Relaxed point defects in Bi2O2S (Pnnm)

Each is one defect in a periodic cell, named by the atoms that it adds and removes. Nearby atoms may have rearranged, and its site needn't be the most stable one. Unless it was free, the lattice is the bulk crystal's, which may come from another functional.

Cl in place of one S atom (Bi32ClO32S15, charge +1), loosely relaxed in r2SCAN:
80
Lattice="-7.8404 0 7.6979 -7.8404 0 -7.6979 0 -11.9647 0" pbc="T T T"
O -7.555 -8.991 -5.776
O -8.122 -2.968 -5.784
Bi -9.455 -10.164 -5.722
Bi -6.227 -1.789 -5.707
O -5.576 -8.956 -3.859
O -9.513 -8.946 -3.851
Bi -8.278 -4.264 -3.865
O -10.102 -3.006 -3.855
Bi -11.358 -7.679 -3.82
Bi -7.406 -7.701 -3.843
Bi -4.323 -4.283 -3.839
O -6.162 -3.017 -3.85
S -7.84 -0.006 -3.847
Bi -13.292 -10.232 -1.957
Bi -9.363 -10.238 -1.925
Bi -5.47 -10.234 -1.927
O -11.46 -8.994 -1.926
O -7.537 -8.98 -1.926
O -3.617 -8.976 -1.936
S -13.7 -6 -1.934
S -9.794 -5.977 -1.937
S -5.868 -5.994 -1.934
O -12.062 -2.985 -1.942
O -8.139 -2.983 -1.932
O -4.217 -2.971 -1.931
Bi -10.209 -1.732 -1.913
Bi -6.317 -1.719 -1.916
Bi -2.386 -1.736 -1.946
S -7.837 -11.963 -0.002
S -3.896 -11.937 -0.002
O -13.425 -8.977 -0.006
O -9.496 -8.958 -0.007
O -5.576 -8.952 -0.005
O -1.67 -8.958 -0.003
Bi -15.263 -7.729 0.005
Bi -11.349 -7.72 0.007
Bi -7.422 -7.706 0.006
Bi -3.501 -7.682 0.001
Bi -12.178 -4.278 -0.009
Bi -8.259 -4.256 -0.015
Bi -4.329 -4.241 -0.01
Bi -0.413 -4.233 -0.01
O -14.007 -3.005 -0.004
O -10.102 -3.011 -0.001
O -6.181 -3.004 -0.001
O -2.25 -2.987 -0.002
S -11.771 -0.021 -0.007
Bi -13.29 -10.232 1.942
Bi -9.36 -10.24 1.906
Bi -5.471 -10.23 1.904
O -11.461 -8.992 1.924
O -7.536 -8.98 1.926
O -3.616 -8.976 1.936
S -13.707 -5.991 1.922
S -9.805 -5.977 1.926
S -5.876 -5.987 1.929
S -1.968 -5.964 1.923
O -12.063 -2.989 1.929
O -8.14 -2.981 1.92
O -4.216 -2.97 1.918
Bi -10.208 -1.734 1.921
Bi -6.316 -1.72 1.919
Bi -2.388 -1.728 1.955
S -11.755 -11.963 3.844
O -5.573 -8.956 3.848
O -9.516 -8.948 3.842
Bi -11.351 -7.676 3.837
Bi -8.272 -4.26 3.839
Bi -4.323 -4.284 3.815
O -6.164 -3.018 3.846
S -7.844 -0.001 3.839
S -3.918 -0.003 3.848
Bi -7.403 -7.7 3.863
O -10.103 -3.008 3.851
Bi -9.453 -10.169 5.702
Bi -6.223 -1.799 5.715
O -7.554 -8.998 5.777
S -9.801 -5.981 5.768
O -8.122 -2.97 5.768
Cl -7.838 -11.963 7.692
